Relaxed structures from a DFT study of Pb on Si's site at the Frank partial of interstitial type in Si (Fd-3m)

They can include metastable forms and reference structures, such as a clean host or a free molecule. Learned potentials proposed many of the starting structures, and made any amorphous part.

The defect in the dipole's cell (PbSi623), relaxed in r2SCAN:
624
Lattice="20.0514 -20.3168 -0.0005 20.2121 20.3168 -0.0013 0 0 15.3992" pbc="T T T"
Si 25.357 -12.393 0.02
Si 18.641 -9.765 0.018
Si 14.118 -9.158 0.004
Si 20.888 -9.02 0.038
Si 14.132 -6.769 0.042
Si 25.556 6.801 0.039
Si 18.796 9.021 0.037
Si 25.574 9.191 0.001
Si 21.044 9.773 0.016
Si 14.337 12.398 0.02
Si 25.371 -10.05 0.057
Si 27.656 -9.521 0.101
Si 27.653 -7.139 0.115
Si 20.906 -6.673 0.077
Si 29.92 -6.565 0.129
Si 23.182 -5.994 0.096
Si 16.365 -5.898 0.066
Si 23.215 -3.625 0.134
Si 16.377 -3.519 0.116
Si 11.796 -2.811 0.119
Si 18.654 -2.739 0.125
Si 21.028 2.75 0.123
Si 27.907 3.08 0.092
Si 23.305 3.537 0.111
Si 16.448 3.604 0.137
Si 23.324 5.918 0.063
Si 16.492 5.98 0.097
Si 9.776 6.561 0.13
Si 18.771 6.67 0.076
Si 12.04 7.141 0.117
Si 12.038 9.522 0.101
Si 14.322 10.055 0.057
Si 29.945 -4.17 0.173
Si 25.496 -2.934 0.154
Si 25.305 -0.547 0.245
Si 18.699 -0.366 0.188
Si 20.972 0.377 0.186
Si 14.162 2.894 0.165
Si 9.757 4.165 0.175
Si 14.17 0.473 0.277
Si 11.911 -0.295 0.423
Pb 27.765 0.371 0.489
Si 8.302 -1.337 1.473
Si 31.37 1.326 1.477
Si 6.015 -1.134 1.598
Si 33.664 1.143 1.604
Si 35.863 -1.948 1.741
Si 33.757 -1.119 1.662
Si 5.955 1.127 1.656
Si 3.846 1.957 1.74
Si 37.816 1.979 1.736
Si 22.092 18.351 1.733
Si 19.75 -19.147 1.753
Si 17.562 -15.996 1.839
Si 6.385 -4.764 1.841
Si 8.503 -3.633 1.84
Si 31.189 3.636 1.836
Si 33.306 4.777 1.843
Si 22.131 16.01 1.836
Si 19.946 19.159 1.751
Si 24.118 -16.06 1.87
Si 19.756 -15.204 1.856
Si 26.441 -13.251 1.944
Si 13.079 -13.211 1.869
Si 19.753 -12.873 1.898
Si 15.262 -12.234 1.89
Si 21.987 -12.146 1.919
Si 15.269 -9.876 1.926
Si 10.808 -9.568 1.893
Si 17.497 -9.021 1.947
Si 10.853 -7.191 1.889
Si 33.336 -4.735 1.901
Si 35.63 -4.247 1.871
Si 6.362 4.741 1.897
Si 28.838 7.229 1.893
Si 22.192 9.035 1.945
Si 28.883 9.604 1.894
Si 24.418 9.897 1.924
Si 17.705 12.154 1.919
Si 24.428 12.253 1.887
Si 19.939 12.885 1.897
Si 26.612 13.227 1.866
Si 13.254 13.256 1.946
Si 19.938 15.216 1.855
Si 28.74 -10.441 2.029
Si 22.007 -9.811 1.96
Si 24.283 -9.185 1.984
Si 31.004 -7.499 2.04
Si 24.303 -6.822 2.019
Si 17.512 -6.659 1.988
Si 26.586 -6.203 2.043
Si 12.974 -6.03 1.971
Si 19.773 -5.886 2.006
Si 12.963 -3.594 2.034
Si 19.804 -3.521 2.047
Si 15.223 -2.737 2.048
Si 24.467 2.752 2.035
Si 19.878 3.53 2.046
Si 26.718 3.667 2.046
Si 19.913 5.894 2.004
Si 26.702 6.09 1.986
Si 13.107 6.207 2.045
Si 22.174 6.673 1.985
Si 15.386 6.827 2.019
Si 8.693 7.497 2.04
Si 15.409 9.19 1.984
Si 17.684 9.819 1.959
Si 10.956 10.44 2.029
Si 26.619 -3.794 2.081
Si 22.09 -2.791 2.065
Si 22.087 -0.41 2.135
Si 17.562 0.421 2.122
Si 17.59 2.798 2.065
Si 10.79 3.157 2.134
Si 13.069 3.8 2.081
Si 28.917 -3.204 2.161
Si 15.297 -0.341 2.175
Si 24.344 0.349 2.181
Si 10.875 0.719 2.422
Si 28.923 -0.817 2.614
Si 8.826 -0.067 3.335
Si 30.938 0.078 3.39
Si 5.038 -1.924 3.545
Si 34.652 1.935 3.549
Si 32.587 -1.595 3.597
Si 2.884 -1.156 3.648
Si 36.809 1.169 3.649
Si 7.155 1.597 3.575
Si 20.762 -18.342 3.682
Si 36.853 -1.144 3.669
Si 2.848 1.156 3.664
Si 18.938 18.355 3.682
Si 20.832 -16 3.776
Si 23.048 -15.262 3.798
Si 16.467 -15.23 3.77
Si 16.43 -12.908 3.81
Si 23.078 -12.949 3.841
Si 18.642 -12.1 3.827
Si 11.953 -10.232 3.818
Si 9.705 -6.537 3.804
Si 5.182 -4.213 3.756
Si 9.725 -4.148 3.788
Si 32.256 -3.877 3.825
Si 7.445 3.882 3.819
Si 29.971 4.166 3.784
Si 34.512 4.226 3.758
Si 29.988 6.559 3.802
Si 32.122 7.72 3.797
Si 27.736 10.259 3.819
Si 21.049 12.113 3.825
Si 27.781 12.621 3.797
Si 23.261 12.925 3.808
Si 16.616 12.958 3.841
Si 23.226 15.246 3.766
Si 16.648 15.271 3.799
Si 18.863 16.013 3.776
Si 25.357 -12.392 3.869
Si 25.372 -10.05 3.907
Si 18.646 -9.76 3.868
Si 14.113 -9.165 3.854
Si 20.895 -9.011 3.888
Si 14.13 -6.773 3.892
Si 20.918 -6.66 3.927
Si 23.198 -5.972 3.947
Si 16.363 -5.901 3.916
Si 23.323 5.915 3.914
Si 16.492 5.98 3.947
Si 18.771 6.67 3.926
Si 25.548 6.815 3.904
Si 18.796 9.021 3.887
Si 25.571 9.2 3.859
Si 21.044 9.773 3.866
Si 14.322 10.055 3.907
Si 14.338 12.397 3.871
Si 27.656 -9.521 3.95
Si 27.655 -7.139 3.967
Si 29.927 -6.58 3.989
Si 29.949 -4.193 4.045
Si 23.238 -3.596 3.986
Si 16.375 -3.52 3.966
Si 25.526 -2.889 4.014
Si 11.796 -2.812 3.969
Si 18.652 -2.74 3.977
Si 18.69 -0.367 4.045
Si 20.958 0.378 4.049
Si 21.031 2.75 3.974
Si 27.901 2.831 3.96
Si 14.162 2.893 4.015
Si 23.313 3.531 3.959
Si 16.448 3.604 3.987
Si 9.757 4.165 4.025
Si 9.776 6.561 3.98
Si 12.04 7.141 3.967
Si 12.039 9.522 3.951
Si 25.52 -0.468 4.114
Si 14.169 0.472 4.127
Si 11.91 -0.295 4.273
Si 27.784 0.3 4.315
Si 8.302 -1.337 5.322
Si 6.015 -1.134 5.447
Si 31.422 1.355 5.358
Si 33.765 -1.116 5.531
Si 5.955 1.127 5.505
Si 33.704 1.146 5.468
Si 19.75 -19.146 5.602
Si 35.869 -1.95 5.602
Si 3.846 1.957 5.589
Si 37.815 1.979 5.585
Si 22.093 18.352 5.583
Si 19.947 19.16 5.603
Si 24.119 -16.06 5.719
Si 17.563 -15.996 5.689
Si 19.757 -15.203 5.706
Si 13.081 -13.209 5.718
Si 19.754 -12.872 5.748
Si 15.263 -12.232 5.739
Si 10.806 -9.574 5.741
Si 10.853 -7.195 5.737
Si 6.384 -4.763 5.691
Si 35.632 -4.248 5.723
Si 8.502 -3.632 5.69
Si 31.193 3.653 5.689
Si 6.362 4.74 5.747
Si 33.311 4.782 5.692
Si 28.838 7.214 5.736
Si 28.884 9.594 5.74
Si 24.426 12.257 5.739
Si 19.939 12.885 5.747
Si 26.61 13.229 5.717
Si 19.938 15.216 5.705
Si 22.131 16.012 5.685
Si 26.441 -13.251 5.793
Si 21.988 -12.144 5.769
Si 15.271 -9.875 5.775
Si 22.009 -9.809 5.81
Si 24.285 -9.182 5.833
Si 17.499 -9.019 5.796
Si 17.515 -6.657 5.837
Si 12.973 -6.032 5.82
Si 33.337 -4.735 5.752
Si 26.715 6.053 5.817
Si 22.173 6.671 5.835
Si 22.191 9.034 5.795
Si 15.409 9.189 5.834
Si 17.683 9.819 5.809
Si 24.415 9.902 5.779
Si 17.706 12.154 5.769
Si 13.255 13.255 5.797
Si 28.74 -10.441 5.879
Si 31.006 -7.507 5.896
Si 24.307 -6.818 5.868
Si 26.588 -6.201 5.894
Si 19.777 -5.883 5.855
Si 26.626 -3.792 5.929
Si 12.962 -3.595 5.884
Si 19.808 -3.519 5.896
Si 22.096 -2.788 5.914
Si 15.222 -2.737 5.898
Si 24.468 2.749 5.891
Si 17.591 2.798 5.915
Si 19.879 3.53 5.896
Si 26.728 3.611 5.877
Si 13.068 3.799 5.93
Si 19.911 5.894 5.855
Si 13.107 6.205 5.894
Si 15.386 6.826 5.869
Si 8.693 7.496 5.89
Si 10.957 10.435 5.883
Si 28.905 -3.149 5.986
Si 22.12 -0.411 5.967
Si 15.293 -0.342 6.027
Si 17.556 0.422 5.975
Si 24.39 0.351 6.014
Si 10.79 3.157 5.984
Si 28.818 -0.703 6.301
Si 10.874 0.72 6.272
Si 8.825 -0.067 7.184
Si 30.872 0.081 7.205
Si 5.039 -1.923 7.395
Si 32.543 -1.587 7.436
Si 7.154 1.597 7.425
Si 34.67 1.94 7.413
Si 20.762 -18.341 7.531
Si 2.885 -1.156 7.498
Si 36.858 -1.143 7.526
Si 2.848 1.156 7.514
Si 36.822 1.17 7.506
Si 18.942 18.354 7.536
Si 20.834 -16 7.625
Si 23.049 -15.261 7.647
Si 16.47 -15.228 7.619
Si 5.181 -4.212 7.606
Si 9.725 -4.149 7.637
Si 29.967 4.167 7.636
Si 34.514 4.23 7.609
Si 32.121 7.719 7.646
Si 27.782 12.617 7.644
Si 23.225 15.249 7.616
Si 18.864 16.012 7.627
Si 16.431 -12.906 7.659
Si 23.078 -12.948 7.691
Si 25.357 -12.392 7.719
Si 18.644 -12.099 7.676
Si 11.953 -10.233 7.667
Si 18.648 -9.758 7.717
Si 14.113 -9.166 7.703
Si 20.896 -9.009 7.737
Si 14.13 -6.773 7.741
Si 9.704 -6.539 7.652
Si 32.252 -3.874 7.671
Si 7.444 3.882 7.669
Si 29.986 6.559 7.651
Si 25.559 6.791 7.739
Si 18.795 9.021 7.737
Si 25.576 9.185 7.7
Si 21.042 9.773 7.715
Si 27.737 10.253 7.665
Si 21.049 12.114 7.675
Si 14.339 12.397 7.721
Si 23.258 12.93 7.658
Si 16.617 12.957 7.692
Si 16.649 15.271 7.651
Si 25.372 -10.049 7.756
Si 27.657 -9.521 7.8
Si 27.655 -7.139 7.815
Si 20.92 -6.659 7.776
Si 29.92 -6.561 7.828
Si 23.199 -5.97 7.796
Si 16.364 -5.9 7.765
Si 23.242 -3.594 7.835
Si 16.377 -3.52 7.815
Si 11.795 -2.812 7.818
Si 18.655 -2.739 7.825
Si 21.034 2.75 7.823
Si 27.895 2.829 7.815
Si 23.313 3.531 7.811
Si 16.447 3.604 7.836
Si 23.326 5.913 7.762
Si 16.491 5.98 7.797
Si 9.776 6.56 7.83
Si 18.769 6.67 7.776
Si 12.041 7.137 7.817
Si 12.04 9.516 7.801
Si 14.322 10.054 7.758
Si 29.939 -4.162 7.873
Si 25.529 -2.885 7.862
Si 18.704 -0.367 7.887
Si 20.982 0.377 7.886
Si 14.161 2.894 7.864
Si 9.756 4.164 7.875
Si 25.517 -0.462 7.971
Si 14.164 0.473 7.976
Si 11.907 -0.295 8.123
Si 27.776 0.309 8.133
Si 8.302 -1.337 9.172
Si 31.395 1.351 9.186
Si 6.015 -1.134 9.298
Si 33.682 1.146 9.309
Si 35.848 -1.946 9.445
Si 33.736 -1.116 9.369
Si 5.954 1.127 9.356
Si 3.845 1.957 9.44
Si 37.823 1.981 9.44
Si 22.096 18.352 9.435
Si 19.756 -19.146 9.454
Si 17.566 -15.994 9.538
Si 6.385 -4.763 9.54
Si 8.502 -3.632 9.539
Si 31.192 3.651 9.538
Si 33.309 4.783 9.542
Si 22.132 16.012 9.537
Si 19.951 19.16 9.454
Si 24.118 -16.06 9.569
Si 19.759 -15.202 9.555
Si 26.441 -13.252 9.643
Si 13.081 -13.207 9.567
Si 19.755 -12.871 9.597
Si 15.263 -12.231 9.588
Si 21.988 -12.144 9.618
Si 15.271 -9.874 9.624
Si 10.806 -9.573 9.59
Si 17.499 -9.019 9.645
Si 10.853 -7.194 9.586
Si 33.334 -4.733 9.599
Si 35.629 -4.247 9.57
Si 6.362 4.74 9.597
Si 28.837 7.216 9.585
Si 22.191 9.034 9.642
Si 28.884 9.595 9.588
Si 24.415 9.901 9.617
Si 17.706 12.154 9.62
Si 24.426 12.256 9.583
Si 19.939 12.885 9.597
Si 26.611 13.229 9.563
Si 13.253 13.257 9.644
Si 19.939 15.216 9.556
Si 28.74 -10.443 9.727
Si 22.009 -9.809 9.659
Si 24.284 -9.183 9.683
Si 31.004 -7.506 9.732
Si 24.306 -6.819 9.717
Si 17.515 -6.657 9.686
Si 26.587 -6.203 9.742
Si 12.974 -6.032 9.669
Si 19.777 -5.883 9.704
Si 12.962 -3.595 9.733
Si 19.808 -3.519 9.745
Si 15.221 -2.737 9.746
Si 24.467 2.749 9.745
Si 19.878 3.531 9.743
Si 26.728 3.611 9.732
Si 19.911 5.894 9.702
Si 26.716 6.053 9.668
Si 13.107 6.205 9.746
Si 22.173 6.672 9.682
Si 15.386 6.826 9.719
Si 8.693 7.495 9.739
Si 15.409 9.189 9.684
Si 17.683 9.819 9.66
Si 10.956 10.435 9.725
Si 26.625 -3.794 9.776
Si 28.906 -3.154 9.831
Si 22.096 -2.788 9.762
Si 22.119 -0.411 9.818
Si 17.556 0.421 9.815
Si 17.59 2.798 9.763
Si 10.79 3.157 9.834
Si 13.068 3.799 9.781
Si 15.294 -0.342 9.871
Si 24.388 0.351 9.87
Si 28.819 -0.707 10.111
Si 10.874 0.719 10.123
Si 8.826 -0.067 11.035
Si 30.861 0.089 11.051
Si 5.04 -1.925 11.245
Si 32.53 -1.584 11.286
Si 2.887 -1.156 11.35
Si 7.154 1.597 11.275
Si 34.661 1.94 11.252
Si 20.764 -18.342 11.384
Si 36.851 -1.143 11.366
Si 2.849 1.156 11.366
Si 36.814 1.17 11.351
Si 18.936 18.354 11.381
Si 20.833 -16 11.476
Si 23.048 -15.262 11.497
Si 16.471 -15.227 11.467
Si 16.431 -12.906 11.508
Si 23.077 -12.95 11.54
Si 18.643 -12.099 11.526
Si 11.953 -10.23 11.516
Si 9.705 -6.537 11.501
Si 5.182 -4.214 11.456
Si 9.725 -4.148 11.486
Si 32.25 -3.875 11.52
Si 7.444 3.882 11.519
Si 29.97 4.174 11.484
Si 34.516 4.231 11.455
Si 29.988 6.564 11.5
Si 32.123 7.723 11.494
Si 25.571 9.2 11.542
Si 27.736 10.259 11.511
Si 21.05 12.113 11.525
Si 27.781 12.621 11.492
Si 23.261 12.924 11.507
Si 16.615 12.958 11.541
Si 23.226 15.245 11.466
Si 16.647 15.272 11.498
Si 18.862 16.012 11.475
Si 25.356 -12.394 11.568
Si 25.37 -10.052 11.605
Si 18.646 -9.759 11.566
Si 27.655 -9.525 11.649
Si 14.114 -9.164 11.552
Si 20.895 -9.011 11.587
Si 14.13 -6.773 11.59
Si 20.918 -6.661 11.625
Si 23.197 -5.974 11.645
Si 16.363 -5.9 11.614
Si 23.322 5.917 11.61
Si 16.492 5.98 11.647
Si 18.771 6.67 11.625
Si 25.549 6.815 11.575
Si 18.796 9.021 11.587
Si 12.038 9.522 11.65
Si 21.044 9.773 11.565
Si 14.322 10.054 11.607
Si 14.337 12.397 11.569
Si 27.652 -7.145 11.663
Si 29.921 -6.581 11.667
Si 29.943 -4.196 11.706
Si 23.239 -3.598 11.683
Si 16.375 -3.521 11.664
Si 25.526 -2.891 11.709
Si 11.796 -2.811 11.668
Si 18.651 -2.741 11.672
Si 18.689 -0.368 11.73
Si 20.956 0.377 11.722
Si 21.028 2.75 11.671
Si 27.901 2.83 11.669
Si 14.162 2.894 11.714
Si 23.308 3.534 11.66
Si 16.447 3.604 11.686
Si 9.756 4.165 11.725
Si 9.776 6.561 11.68
Si 12.04 7.141 11.667
Si 25.52 -0.468 11.822
Si 14.169 0.472 11.826
Si 11.91 -0.295 11.972
Si 27.788 0.29 11.958
Si 8.302 -1.337 13.023
Si 31.395 1.367 13.034
Si 6.016 -1.134 13.148
Si 33.743 -1.113 13.209
Si 5.955 1.127 13.206
Si 33.681 1.151 13.154
Si 19.749 -19.146 13.303
Si 35.851 -1.946 13.29
Si 3.847 1.958 13.291
Si 37.814 1.98 13.288
Si 22.093 18.351 13.282
Si 19.947 19.16 13.3
Si 24.118 -16.06 13.419
Si 17.561 -15.996 13.388
Si 19.755 -15.204 13.405
Si 13.084 -13.201 13.416
Si 19.752 -12.874 13.447
Si 15.266 -12.229 13.437
Si 10.807 -9.568 13.439
Si 10.853 -7.191 13.436
Si 6.385 -4.764 13.391
Si 33.334 -4.736 13.446
Si 35.628 -4.246 13.419
Si 8.503 -3.633 13.389
Si 31.202 3.668 13.383
Si 6.362 4.74 13.447
Si 33.318 4.79 13.388
Si 28.839 7.228 13.43
Si 28.883 9.604 13.436
Si 24.428 12.253 13.435
Si 19.939 12.885 13.446
Si 26.612 13.227 13.415
Si 19.938 15.216 13.404
Si 22.131 16.01 13.385
Si 26.441 -13.251 13.493
Si 21.986 -12.147 13.468
Si 15.271 -9.873 13.474
Si 22.005 -9.813 13.509
Si 24.28 -9.189 13.532
Si 17.498 -9.02 13.495
Si 17.513 -6.658 13.535
Si 12.974 -6.03 13.519
Si 26.708 3.669 13.545
Si 26.703 6.089 13.497
Si 22.173 6.673 13.533
Si 22.192 9.035 13.493
Si 15.409 9.19 13.534
Si 17.684 9.819 13.509
Si 24.418 9.897 13.471
Si 17.706 12.154 13.469
Si 13.253 13.256 13.493
Si 28.739 -10.441 13.578
Si 31.002 -7.499 13.586
Si 24.3 -6.828 13.567
Si 26.581 -6.213 13.591
Si 19.774 -5.886 13.553
Si 26.621 -3.808 13.619
Si 12.963 -3.594 13.583
Si 19.803 -3.523 13.593
Si 22.089 -2.794 13.609
Si 15.223 -2.737 13.597
Si 22.081 -0.414 13.648
Si 17.59 2.798 13.613
Si 24.459 2.755 13.595
Si 19.877 3.53 13.593
Si 13.068 3.8 13.63
Si 19.912 5.894 13.553
Si 13.107 6.207 13.595
Si 15.386 6.827 13.569
Si 8.693 7.497 13.589
Si 10.955 10.44 13.578
Si 28.912 -3.207 13.655
Si 15.297 -0.341 13.723
Si 17.561 0.421 13.669
Si 24.331 0.351 13.683
Si 10.79 3.157 13.684
Si 28.92 -0.81 13.826
Si 10.876 0.72 13.972
Si 8.827 -0.067 14.885
Si 30.88 0.049 14.862
Si 5.038 -1.924 15.095
Si 32.558 -1.598 15.134
Si 7.155 1.597 15.125
Si 34.652 1.937 15.105
Si 20.761 -18.342 15.232
Si 2.884 -1.157 15.198
Si 36.852 -1.143 15.213
Si 2.847 1.156 15.214
Si 36.808 1.17 15.202
Si 18.937 18.355 15.229
Si 20.832 -16 15.326
Si 23.048 -15.262 15.347
Si 16.466 -15.231 15.319
Si 5.182 -4.213 15.306
Si 9.726 -4.148 15.337
Si 30.01 4.248 15.331
Si 34.511 4.228 15.308
Si 32.136 7.744 15.346
Si 27.782 12.618 15.345
Si 23.226 15.245 15.316
Si 16.646 15.272 15.347
Si 18.862 16.013 15.325
Si 16.428 -12.909 15.359
Si 23.077 -12.949 15.391
Si 18.64 -12.104 15.376
Si 11.959 -10.216 15.367
Si 9.705 -6.538 15.352
Si 32.256 -3.881 15.37
Si 7.445 3.882 15.369
Si 30.003 6.614 15.353
Si 27.738 10.255 15.365
Si 21.05 12.113 15.375
Si 23.261 12.924 15.357
Si 16.616 12.958 15.39
